Relaxed structures: amorphous SiO2/HfO2 with an oxide layer of 75% Ti and 25% Pa

Each slab has the added oxide between SiO2 below and HfO2 above. Learned potentials melted, quenched and relaxed it. DFT then relaxed only its middle, for up to 12 steps.

A slab (Hf24O113Pa2Si24Ti6), relaxed in r2SCAN:
169
Lattice="10.5 0 0 0 10.5 0 0 0 29" pbc="T T F"
O 7.251 0.693 5.191
O 0.292 7.362 5.222
O 4.544 0.043 5.275
O 1.915 9.595 5.346
O 9.718 9.804 5.307
O 3.735 7.748 5.416
O 0.119 4.393 5.639
O 5.562 2.706 5.665
Si 5.759 1.071 5.828
Si 0.486 8.895 5.791
Si 3.477 9.357 5.797
Si 8.717 0.44 5.923
O 9.642 1.796 5.921
O 4.323 5.068 5.921
Si 0.344 5.976 6.118
Si 3.5 6.407 6.378
Si 5.507 4.121 6.537
Si 10.071 3.192 6.634
O 1.92 6.02 6.596
O 6.832 5.11 6.668
O 9.479 6.137 7.048
O 5.866 0.78 7.424
O 8.721 3.647 7.398
O 0.529 8.757 7.425
O 3.595 9.379 7.425
O 8.28 10.356 7.394
Si 8.234 5.179 7.535
O 0.654 3.058 7.85
O 4.152 6.838 7.805
O 6.113 8.684 7.811
O 5.189 3.599 8.045
Si 6.819 10.139 8.078
Si 4.563 8.34 8.229
O 0.574 0.648 8.421
Si 0.458 9.596 8.797
O 8.344 5.514 9.11
Si 0.486 2.101 9.166
Si 5.722 3.921 9.517
O 9.522 9.272 9.49
O 7.079 10.246 9.64
O 7.109 3.117 9.655
O 5.961 5.522 9.752
O 4.358 8.297 9.827
O 9.539 2.193 9.918
O 7.407 7.773 9.919
O 1.435 9.284 10.066
Si 7.363 6.217 10.167
Si 8.128 9.155 10.249
O 1.568 2.43 10.35
Si 8.173 2.531 10.693
O 4.734 3.501 10.704
Si 4.134 7.585 11.275
O 3.938 5.969 11.37
O 7.489 1.319 11.469
O 0.578 4.544 11.525
O 0.197 7.4 11.464
Si 1.29 8.616 11.559
O 7.724 6.019 11.722
Si 1.505 3.233 11.788
O 8.263 9.376 11.835
Si 4.307 4.492 11.925
O 2.783 8.161 11.908
O 8.383 3.523 11.975
O 5.373 8.033 12.194
O 2.926 3.756 12.397
Ti 0.089 5.943 12.536
Si 7.949 0.285 12.595
O 0.865 9.481 12.864
O 0.831 2.354 12.961
O 5.526 4.574 13.049
Ti 7.572 4.711 12.996
O 9.274 0.788 13.3
O 6.729 0.03 13.594
O 1.481 6.221 13.591
Ti 6.098 8.812 13.669
O 9.266 5.337 13.785
Si 10.412 1.607 14.065
O 7.5 7.847 14.242
Si 0.869 9.468 14.513
O 7.339 4.145 14.841
O 0.819 0.563 14.911
Ti 2.38 5.562 15.034
O 9.685 2.533 15.148
O 4.192 6.359 15.08
O 10.031 8.765 15.126
O 2.25 8.911 15.127
O 5.114 8.979 15.107
O 3.574 3.962 15.217
O 1.079 4.261 15.546
Hf 5.5 4.817 15.526
Hf 9.281 4.379 15.66
Pa 8.27 7.993 16.183
Hf 3.714 8.145 16.181
O 6.707 6.282 16.296
Ti 2.424 3.113 16.422
O 9.561 6.254 16.496
O 2.104 6.639 16.491
O 3.325 1.592 16.642
O 5.523 4.34 17.499
O 8.493 4.26 17.629
O 6.457 8.357 17.701
O 8.701 9.486 17.65
O 0.925 1.975 17.791
O 3.062 4.116 17.782
O 3.753 9.476 17.756
O 8.036 1.592 17.926
O 4.226 6.87 18.023
O 0.954 9.919 18.005
Hf 2.583 0.621 18.205
Hf 9.769 0.669 18.244
O 0.678 4.658 18.169
Hf 6.175 6.24 18.307
Ti 9.58 5.703 18.437
Hf 2.237 6.049 18.453
O 8.196 6.901 18.772
O 0.388 7.063 18.779
Pa 7.689 3.024 19.346
Hf 4.35 3.56 19.394
Hf 7.526 8.848 19.419
O 5.789 2.221 19.457
Hf 4.401 8.593 19.541
O 2.774 2.175 19.575
Hf 0.952 3.239 19.551
Hf 0.951 8.748 19.643
O 9.75 2.055 19.762
O 2.605 7.538 19.804
O 6.04 4.783 19.928
O 9.479 4.687 20.026
O 5.988 7.439 19.984
O 9.556 9.848 19.953
O 2.603 10.037 20.033
O 5.984 9.994 19.982
O 2.561 4.758 20.062
O 0.795 3.59 21.663
O 4.295 3.588 21.661
O 7.792 3.59 21.665
O 0.797 8.841 21.661
O 4.293 8.837 21.662
O 7.792 8.84 21.659
O 0.795 0.867 21.856
O 4.294 0.864 21.857
O 7.794 0.866 21.856
O 0.793 6.115 21.855
O 4.294 6.112 21.856
O 7.793 6.115 21.856
Hf 2.543 4.999 22.145
Hf 6.043 4.999 22.147
Hf 9.543 5.001 22.148
Hf 2.543 10.25 22.148
Hf 6.043 10.25 22.147
Hf 9.544 10.252 22.143
Hf 0.795 2.335 23.247
Hf 4.295 2.334 23.245
Hf 7.794 2.335 23.247
Hf 0.795 7.585 23.243
Hf 4.294 7.583 23.246
Hf 7.794 7.585 23.243
O 2.545 3.626 23.618
O 6.042 3.626 23.619
O 9.544 3.629 23.62
O 2.543 8.876 23.619
O 6.045 8.876 23.618
O 9.543 8.878 23.613
O 2.544 1.185 23.674
O 6.045 1.185 23.673
O 9.544 1.187 23.671
O 2.543 6.435 23.67
O 6.044 6.435 23.672
O 9.544 6.438 23.671

A slab (Hf24O113Pa2Si24Ti6), relaxed in r2SCAN:
169
Lattice="10.5 0 0 0 10.5 0 0 0 29" pbc="T T F"
O 6.674 5.241 5.163
O 9.338 4.465 5.303
O 5.724 2.921 5.407
O 8.583 6.984 5.392
O 5.652 0.36 5.537
O 3.814 4.537 5.618
O 0.122 8.522 5.635
O 7.84 9.416 5.631
O 0.932 2.723 5.679
Si 8.158 5.497 5.793
O 5.369 8.294 5.783
O 1.144 0.239 5.878
Si 5.435 4.437 5.862
O 3.397 1.702 5.97
O 3.029 6.829 5.999
Si 9.041 8.372 6.049
Si 5.002 1.686 6.153
Si 6.322 9.556 6.197
Si 0.051 3.935 6.257
Si 1.845 1.586 6.38
O 1.177 5.092 6.48
O 2.973 9.179 6.524
Si 1.333 9.261 6.481
Si 2.759 5.348 6.581
Si 4.019 7.942 6.615
O 5.596 4.886 7.424
O 8.157 5.403 7.42
O 5.412 1.902 7.698
O 9.838 3.473 7.652
O 8.956 8.503 7.671
O 6.14 9.698 7.815
O 1.737 1.59 8
O 0.969 8.95 8.038
O 4.577 7.365 8.051
O 3.217 5.222 8.163
Si 8.679 4.283 8.47
Si 4.744 5.787 8.477
O 9.903 0.354 8.733
Si 9.995 9.21 8.683
O 7.448 3.324 8.929
Si 6.167 2.325 9.093
Si 0.789 1.132 9.24
Si 5.921 10.031 9.352
O 4.308 10.174 9.502
O 9.317 5.158 9.623
O 6.704 0.91 9.7
O 5.298 5.781 9.975
O 1.74 0.172 10.14
O 9.894 8.499 10.111
O 5.103 2.811 10.239
O 0.355 2.308 10.265
O 6.533 8.939 10.361
Si 3.121 9.973 10.563
O 2.869 8.453 10.976
Si 9.474 5.051 11.202
O 0.501 4.589 11.518
Si 5.201 6.009 11.594
Si 0.847 2.999 11.659
Si 9.758 8.029 11.653
O 8.393 4.014 11.786
O 9.28 6.494 11.834
O 3.716 0.253 11.925
O 2.441 2.851 11.894
Si 6.872 8.62 11.911
O 3.675 6.242 12.058
O 6.233 7.144 12.132
O 8.454 8.797 12.237
Pa 4.552 2.806 12.317
O 5.612 4.593 12.275
O 0.647 8.184 12.428
Ti 2.403 7.508 12.514
O 10.403 2.586 12.936
O 6.247 9.703 12.934
O 6.394 2.083 13.315
Hf 8.376 2.816 13.326
Si 3.338 10.276 13.455
O 3.256 8.678 13.637
O 1.549 5.951 13.73
O 1.92 0.479 13.81
O 8.443 0.948 14.241
O 3.789 3.705 14.173
O 4.348 0.657 14.413
Hf 6.43 0.182 14.572
O 8.762 4.05 14.822
Pa 0.563 4.799 14.92
Ti 2.249 1.401 15.37
O 5.69 8.973 15.486
O 10.361 9.238 15.54
O 0.573 2.129 15.594
Hf 9.695 0.546 15.738
O 10.235 6.568 15.712
Ti 4.283 4.188 15.841
O 7.167 6.523 15.758
O 6.007 3.71 16.011
O 4.41 6.096 16.197
O 3.308 2.586 16.386
O 2.03 5.003 16.379
Ti 5.785 7.49 16.383
Si 0.226 7.936 16.42
O 7.744 10.399 16.387
Hf 7.639 4.807 16.541
O 2.148 0.141 16.593
O 1.802 7.857 16.859
O 9.425 4.481 17.461
O 9.657 0.631 17.78
Hf 2.888 6.27 17.751
O 9.822 8.121 17.83
O 4.218 8.019 17.874
O 6.836 7.995 17.997
O 4.37 0.784 18.126
O 3.872 4.335 18.102
Hf 8.218 9.545 18.168
Hf 2.891 9.641 18.184
O 6.752 5.163 18.329
Hf 2.948 2.375 18.363
O 1.112 3.011 18.835
O 1.212 6.032 18.964
O 1.95 0.692 19.154
O 6.444 2.49 19.244
Hf 10.246 4.516 19.227
Hf 5.421 4.332 19.435
O 1.701 8.552 19.368
Hf 0.048 1.172 19.484
Hf 5.453 8.113 19.506
O 6.719 10.038 19.455
Ti 5.537 1.025 19.573
Ti 0.162 7.727 19.596
O 4.456 6.268 19.843
O 9.525 9.657 19.908
O 4.084 2.625 20.005
O 9.378 2.745 19.99
O 9.409 6.27 20.002
O 4.177 9.591 19.969
O 0.125 0.948 21.601
O 5.373 0.94 21.596
O 5.367 4.443 21.592
O 0.118 4.457 21.598
O 5.375 7.938 21.599
O 0.126 7.962 21.608
O 2.844 0.946 21.793
O 8.094 0.947 21.797
O 2.838 4.446 21.784
O 8.09 4.452 21.791
O 2.844 7.949 21.796
O 8.096 7.951 21.803
Hf 3.954 2.697 22.073
Hf 9.204 2.701 22.078
Hf 3.958 6.195 22.075
Hf 9.208 6.201 22.087
Hf 3.959 9.697 22.08
Hf 9.212 9.701 22.092
Hf 1.371 0.95 23.186
Hf 6.62 0.944 23.184
Hf 1.37 4.45 23.181
Hf 6.616 4.445 23.18
Hf 6.621 7.944 23.188
Hf 1.376 7.951 23.191
O 0.07 2.709 23.552
O 2.514 2.7 23.603
O 5.319 2.696 23.55
O 7.761 2.698 23.603
O 0.077 6.205 23.561
O 2.52 6.196 23.602
O 5.323 6.189 23.553
O 7.766 6.194 23.612
O 0.076 9.709 23.572
O 2.519 9.701 23.608
O 5.324 9.693 23.558
O 7.766 9.698 23.614

A slab (Hf24O113Pa2Si24Ti6), relaxed in r2SCAN:
169
Lattice="10.5 0 0 0 10.5 0 0 0 29" pbc="T T F"
O 9.456 5.36 5.136
O 4.896 7.964 5.132
O 6.75 5.894 5.158
O 4.37 0.25 5.433
O 0.571 7.324 5.433
O 1.628 4.806 5.519
O 2.514 9.02 5.534
O 4.18 5.397 5.59
Si 5.356 6.507 5.751
O 6.089 2.103 5.899
O 3.513 2.834 5.878
Si 0.357 5.767 5.872
Si 4.083 9.208 5.857
O 0.042 10.028 5.887
Si 8.049 5.33 5.963
Si 1.043 8.726 6.093
Si 3.06 4.377 6.191
Si 4.574 1.642 6.251
O 7.927 3.803 6.472
O 8.487 1.21 6.668
Si 7.349 2.369 6.88
Si 9.803 0.37 7.091
O 8.207 6.273 7.284
O 5.62 6.753 7.334
O 4.476 9.098 7.437
O 0.142 5.611 7.493
O 1.114 8.47 7.685
O 0.369 1.413 7.795
O 2.906 4.525 7.815
O 4.504 1.344 7.855
O 9.441 9.755 8.219
Si 4.758 7.742 8.271
O 6.78 2.412 8.416
Si 9.351 6.058 8.398
O 3.315 7.041 8.438
Si 0.017 8.71 8.843
Si 2.843 5.611 9.027
Si 5.555 1.598 9.085
O 9.634 7.43 9.162
Si 0.588 1.893 9.348
O 0.681 3.465 9.556
O 9.256 5.049 9.64
O 5.456 7.799 9.715
O 1.449 5.807 9.84
O 6.078 0.378 10.043
O 4.826 2.605 10.054
O 3.986 5.138 10.073
O 9.824 1.333 10.183
O 1.919 1.416 10.174
Si 0.234 4.807 10.33
O 0.389 9.379 10.261
Si 4.426 3.853 10.929
Si 9.883 10.449 11.014
O 8.341 10.054 11.189
Si 5.089 7.978 11.279
O 3.697 8.816 11.359
Si 6.789 10.358 11.436
Si 2.239 1.956 11.696
O 3.154 3.307 11.756
O 5.662 4.255 11.882
O 0.089 4.888 11.919
O 6.249 8.897 11.879
O 3.048 0.697 12.326
O 4.923 6.706 12.255
O 0.062 0.106 12.448
O 1.025 2.388 12.637
Si 3.188 9.641 12.631
O 6.428 0.771 12.752
Si 5.767 5.484 12.931
O 7.253 5.984 13.232
O 1.998 8.839 13.377
Hf 0.571 4.019 13.647
O 9.689 8.298 13.732
O 4.229 9.693 13.951
Ti 0.18 9.757 14.017
Ti 5.339 0.74 14.244
O 4.428 2.302 14.318
O 5.011 4.932 14.296
O 2.413 4.202 14.396
Pa 8.544 6.893 14.719
O 9.662 3.275 14.778
Si 3.912 3.797 14.755
O 10.488 5.806 14.923
O 9.733 0.254 15.143
Ti 2.765 8.721 15.243
O 7.328 8.35 15.497
O 1.458 9.828 15.615
O 5.906 0.383 15.915
O 7.721 5.297 15.851
O 2.233 7.16 16.127
O 4.045 3.782 16.394
O 5.242 6.872 16.452
Ti 0.216 0.792 16.648
O 1.701 1.904 16.611
O 6.92 3.002 16.606
Hf 8.97 3.583 16.567
O 3.963 9.01 16.568
Ti 0.638 6.12 16.709
Hf 6.06 8.799 16.952
O 9.65 7.138 17.054
Pa 6.041 5.177 17.215
O 9.379 1.83 17.29
O 0.134 4.505 17.482
Hf 3.191 2.449 17.698
Hf 6.311 1.578 17.815
Hf 3.286 7.432 17.995
O 0.477 10.229 18.078
O 7.151 10.159 18.069
O 7.166 7.27 18.184
O 4.328 0.843 18.273
O 7.993 4.724 18.305
O 1.467 6.378 18.395
O 4.269 5.764 18.483
O 5.164 3.223 18.627
Ti 8.828 7.033 18.778
O 4.938 8.509 18.794
O 2.468 3.438 19.209
O 7.537 1.958 19.39
O 2.499 8.63 19.457
O 9.215 8.623 19.578
Hf 0.865 4.744 19.685
Hf 0.829 9.757 19.925
Hf 4.171 9.989 19.876
Hf 7.949 10.336 19.916
O 9.944 3.369 20.014
Hf 4.268 4.495 20.026
Hf 8.085 3.81 20.075
O 9.532 5.898 20.212
O 2.429 0.466 20.427
O 6.147 5.141 20.41
O 6.006 0.202 20.493
O 9.713 0.505 20.495
O 2.591 5.583 20.548
O 0.83 4.464 22.081
O 4.337 4.465 22.084
O 7.831 4.461 22.085
O 0.83 9.713 22.081
O 4.34 9.713 22.083
O 7.831 9.712 22.086
O 0.83 1.737 22.274
O 4.332 1.739 22.276
O 7.83 1.737 22.282
O 0.832 6.988 22.273
O 4.335 6.989 22.277
O 7.833 6.987 22.279
Hf 2.582 0.625 22.565
Hf 6.081 0.621 22.57
Hf 9.58 0.622 22.568
Hf 2.583 5.874 22.565
Hf 6.083 5.872 22.569
Hf 9.581 5.873 22.567
Hf 0.831 3.208 23.663
Hf 4.332 3.208 23.666
Hf 7.831 3.207 23.668
Hf 0.834 8.458 23.664
Hf 4.336 8.458 23.666
Hf 7.834 8.457 23.668
O 2.581 4.5 24.035
O 6.081 4.498 24.042
O 9.58 4.5 24.04
O 6.082 9.748 24.044
O 2.583 9.751 24.034
O 9.582 9.75 24.041
O 2.58 2.06 24.089
O 6.079 2.058 24.096
O 9.582 2.06 24.093
O 2.583 7.31 24.091
O 6.083 7.307 24.095
O 9.585 7.31 24.091

A slab (Hf24O113Pa2Si24Ti6), relaxed in r2SCAN:
169
Lattice="10.5 0 0 0 10.5 0 0 0 29" pbc="T T F"
O 3.771 7.743 5.176
O 9.585 5.311 5.28
O 9.465 2.635 5.403
O 9.933 0.17 5.454
O 1.26 6.575 5.453
O 5.697 9.625 5.457
O 1.648 9.165 5.554
O 7.476 1.032 5.817
O 9.752 8.157 5.833
O 6.062 6.858 5.947
Si 2.315 7.725 5.872
Si 10.224 6.617 6.018
Si 5.131 8.196 5.963
Si 9.016 1.282 6.17
O 4.958 1.707 6.153
Si 9.757 3.975 6.208
Si 0.182 9.459 6.17
Si 6.038 0.501 6.279
O 5.662 4.224 6.521
O 0.708 3.971 6.925
Si 4.71 3.021 7.091
O 3.136 3.356 7.119
Si 5.891 5.716 7.121
O 8.655 4.036 7.396
O 2.402 7.455 7.482
O 4.741 8.423 7.534
O 9.818 6.382 7.589
O 0.458 9.829 7.746
O 6.136 0.165 7.839
O 9.345 1.273 7.791
Si 1.774 3.389 7.99
O 4.539 5.926 8.013
O 7.151 5.95 8.11
Si 8.667 5.42 8.23
Si 3.788 7.325 8.289
O 1.317 1.88 8.421
Si 0.189 0.711 8.58
O 5.104 2.772 8.636
Si 6.414 10.05 9.302
O 1.748 4.362 9.351
O 7.896 9.361 9.389
O 8.949 4.844 9.669
O 3.409 7.575 9.825
O 5.527 8.859 9.93
Si 5.134 2.204 10.138
O 0.479 0.545 10.18
O 6.095 0.837 10.308
O 3.585 1.889 10.515
Si 8.295 8.563 10.783
O 8.162 6.947 10.905
Si 4.337 8.363 10.892
Si 1.372 4.618 10.966
Ti 1.865 1.487 11.113
O 5.931 3.257 11.072
Si 8.949 5.53 11.108
O 9.848 8.815 11.051
O 0.048 5.522 11.402
O 1.124 3.077 11.484
O 3.641 9.673 11.524
O 7.303 9.296 11.846
O 2.489 5.372 11.868
O 8.114 4.556 12.072
O 4.565 7.406 12.172
Si 6.938 3.486 12.336
O 1.509 8.387 12.465
Si -0.001 9.024 12.514
O 7.632 1.978 12.631
Ti 6.729 0.298 12.678
O 2.348 0.898 12.778
O 10.221 0.049 12.967
Si 3.546 10.336 13.026
O 5.019 0.558 13.179
Pa 2.804 6.946 13.341
O 6.041 4.028 13.536
O 9.744 8.01 13.547
Hf 9.251 1.309 14.212
O 7.635 10.361 14.176
O 3.333 9.317 14.302
O 9.115 3.24 14.56
O 3.766 5.744 14.836
O 3.133 3.128 14.9
O 1.349 7.119 14.995
Si 10.233 7.541 15.024
Hf 4.895 3.854 15.113
O 0.595 1.271 15.246
O 9.43 6.185 15.328
O 6.295 2.437 15.787
O 5.585 9.85 15.787
Ti 1.914 2.353 16.048
O 9.909 8.804 16.009
Ti 7.282 9.576 15.975
O 8.674 0.799 16.119
O 0.905 4.201 16.136
Hf 9.494 4.38 16.055
O 7.191 7.719 16.315
O 3.153 1.075 16.458
Hf 3.671 9.684 16.467
Hf 10.488 0.068 16.946
O 4.814 4.572 16.99
Pa 2.744 5.709 17.005
O 3.827 7.659 17.136
Ti 7.061 1.851 17.229
O 1.716 9.54 17.476
O 8.396 3.115 17.624
O 0.867 1.819 17.672
O 8.617 5.625 17.741
Si 7.535 6.903 17.666
O 7.223 10.382 17.706
O 1.061 6.645 17.831
O 2.55 3.752 17.945
O 5.452 2.164 18.278
O 6.239 6.369 18.446
O 4.573 9.818 18.406
O 8.483 7.965 18.488
Ti 10.086 6.926 18.855
O 9.933 10.404 18.86
Hf 4.926 4.184 19.048
O 3.781 5.881 19.049
Hf 4.767 7.771 19.035
Hf 1.635 2.557 19.319
Hf 8.646 4.143 19.475
Hf 1.552 9.513 19.501
O 2.531 0.751 19.647
Hf 7.995 9.819 19.554
Hf 4.81 0.885 19.702
O 6.729 3.765 19.91
O 9.935 5.603 19.94
O 3.625 2.912 20.035
O 10.207 2.956 19.968
O 3.072 8.334 20.026
O 10.496 8.258 20.042
O 6.501 8.479 20.026
O 6.745 0.754 20.096
O 1.451 4.427 21.659
O 4.956 4.426 21.653
O 8.455 4.427 21.656
O 1.456 9.678 21.669
O 4.957 9.678 21.67
O 8.459 9.681 21.671
O 1.455 1.9 21.857
O 4.955 1.899 21.856
O 8.455 1.899 21.864
O 1.457 7.152 21.857
O 4.957 7.152 21.853
O 8.456 7.154 21.858
Hf 3.205 3.016 22.14
Hf 6.705 3.014 22.141
Hf 10.204 3.017 22.145
Hf 6.706 8.27 22.15
Hf 3.207 8.269 22.15
Hf 10.207 8.27 22.151
Hf 1.455 5.68 23.244
Hf 4.955 5.679 23.238
Hf 8.454 5.679 23.242
Hf 1.455 0.434 23.252
Hf 4.955 0.433 23.253
Hf 8.455 0.431 23.256
O 3.206 4.387 23.609
O 6.704 4.385 23.61
O 10.202 4.387 23.617
O 3.205 9.639 23.623
O 6.707 9.637 23.625
O 10.208 9.639 23.627
O 3.205 1.583 23.674
O 6.702 1.58 23.677
O 10.206 1.582 23.678
O 3.207 6.827 23.671
O 6.703 6.826 23.671
O 10.205 6.827 23.671

A slab (Hf24O113Pa2Si24Ti6), relaxed in r2SCAN:
169
Lattice="10.5 0 0 0 10.5 0 0 0 29" pbc="T T F"
O 0.125 0.099 5.17
O 0.422 7.996 5.227
O 2.744 9.601 5.377
O 8.546 9.056 5.473
O 8.246 1.367 5.594
Si 1.164 9.407 5.635
O 8.871 6.288 5.737
O 7.656 3.997 5.778
Si 9.131 0.048 5.876
Si 9.46 7.758 5.957
O 4.395 0.877 6.326
O 6.388 6.367 6.314
O 4.925 8.612 6.391
Si 7.702 5.45 6.513
Si 7.792 2.586 6.584
Si 3.871 9.848 6.561
O 3.899 6.18 7.034
O 3.931 3.467 7.138
Si 5.206 7.167 7.074
O 6.352 2.299 7.237
O 1.158 9.436 7.247
Si 4.771 2.083 7.369
O 9.299 10.493 7.506
O 9.624 7.905 7.593
O 8.867 2.793 7.795
Si 3.706 4.853 7.969
O 7.91 5.144 8.118
Si 10.282 9.322 8.053
O 3.472 9.816 8.149
O 5.641 7.363 8.639
O 2.251 5.004 8.668
O 4.45 1.598 8.883
Si 8.786 3.986 8.906
O 10.254 4.466 9.329
O 4.707 5.083 9.275
Si 3.924 0.187 9.444
O 10.137 9.246 9.669
Si 1.272 4.559 9.88
Si 5.564 6.344 9.89
O 7.976 3.277 10.087
O 5.084 9.976 10.28
O 2.704 0.602 10.419
O 1.752 3.102 10.45
O 6.85 5.681 10.616
O 7.518 8.998 10.572
Si 9.116 8.998 10.926
O 1.298 5.681 11.041
O 5.222 7.49 11.038
Si 5.979 8.938 11.115
Si 2.351 1.895 11.336
Si 7.884 2.753 11.598
O 9.407 7.636 11.738
O 6.735 1.635 11.81
O 9.473 10.196 11.931
O 9.356 2.265 12.057
Si 6.688 5.322 12.208
O 1.213 1.253 12.348
O 3.486 2.315 12.409
O 5.102 5.029 12.449
O 7.553 4.014 12.53
Si 10.108 0.975 12.616
Si 1.13 5.753 12.663
O 5.989 9.402 12.699
O 10.053 5.525 13.067
O 7.459 6.462 13.085
Si 9.053 6.834 13.112
O 2.171 4.65 13.218
O 1.414 7.249 13.232
O 3.576 8.526 13.278
Ti 6.014 1.305 13.487
Ti 3.905 4.035 13.468
Si 4.928 9.119 13.932
O 5.56 2.943 14.105
O 10.23 0.776 14.204
Si 2.329 8.109 14.24
O 4.582 0.194 14.338
O 7.442 0.919 14.406
O 9.353 7.63 14.488
Pa 2.246 1.15 14.7
O 1.779 9.542 14.84
O 4.283 5.099 14.948
O 3.339 2.73 15.065
O 9.202 3.218 15.072
O 5.398 8.137 15.106
O 2.806 7.254 15.527
Pa 8.942 1.328 15.917
Ti 5.451 3.736 15.948
O 1.021 1.96 16.092
Ti 9.677 4.632 16.137
O 0.739 5.454 16.077
Ti 4.535 6.649 16.054
O 8.639 9.665 16.153
Ti 9.169 7.941 16.293
O 6.894 2.662 16.377
O 6.09 5.451 16.416
O 8.589 6.056 16.605
O 0.142 7.996 17.45
O 4.762 3.441 17.605
O 9.915 3.527 17.609
O 3.719 5.953 17.574
Hf 1.651 6.152 17.729
O 5.53 7.764 17.781
O 10.455 0.621 17.912
O 2.582 0.698 17.903
O 5.388 0.635 18.033
O 7.873 0.804 18.032
O 8.055 7.928 18.063
Hf 1.254 2.368 18.199
O 2.09 4.176 18.16
Hf 6.891 6.125 18.164
O 2.561 7.985 18.186
Hf 6.511 2.394 18.429
O 7.515 4.218 18.422
Hf 6.547 9.512 18.409
Hf 1.38 9.585 18.385
O 0.001 5.917 19.138
Hf 3.834 4.218 19.378
Hf 4.112 7.475 19.432
Hf 3.963 0.735 19.522
Hf 9.216 4.16 19.521
O 5.34 5.784 19.518
Hf 9.244 0.709 19.577
Hf 9.444 7.624 19.557
O 10.442 2.453 19.778
O 5.095 9.33 19.753
O 10.419 9.393 19.786
O 2.623 2.403 19.885
O 5.113 2.511 19.873
O 7.933 2.39 20.016
O 2.723 5.975 19.968
O 8.079 6.083 19.976
O 7.84 9.564 19.991
O 2.546 9.709 20.02
O 3.819 0.723 21.63
O 9.071 0.724 21.642
O 3.819 4.23 21.635
O 9.07 4.226 21.643
O 3.818 7.722 21.632
O 9.072 7.721 21.642
O 1.292 0.722 21.828
O 6.544 0.724 21.832
O 1.29 4.226 21.822
O 6.545 4.224 21.832
O 1.289 7.72 21.828
O 6.543 7.724 21.834
Hf 2.408 2.475 22.11
Hf 7.661 2.474 22.122
Hf 2.41 5.974 22.115
Hf 7.661 5.976 22.126
Hf 2.407 9.472 22.112
Hf 7.659 9.474 22.124
Hf 5.069 0.722 23.216
Hf 10.327 0.722 23.223
Hf 5.073 4.224 23.22
Hf 10.327 4.223 23.224
Hf 5.069 7.723 23.22
Hf 10.324 7.721 23.226
O 0.974 2.476 23.639
O 3.776 2.475 23.584
O 6.218 2.474 23.644
O 9.031 2.474 23.597
O 0.973 5.969 23.646
O 3.775 5.982 23.593
O 6.217 5.972 23.648
O 9.028 5.979 23.602
O 0.974 9.47 23.645
O 3.776 9.475 23.585
O 6.218 9.474 23.648
O 9.032 9.475 23.595
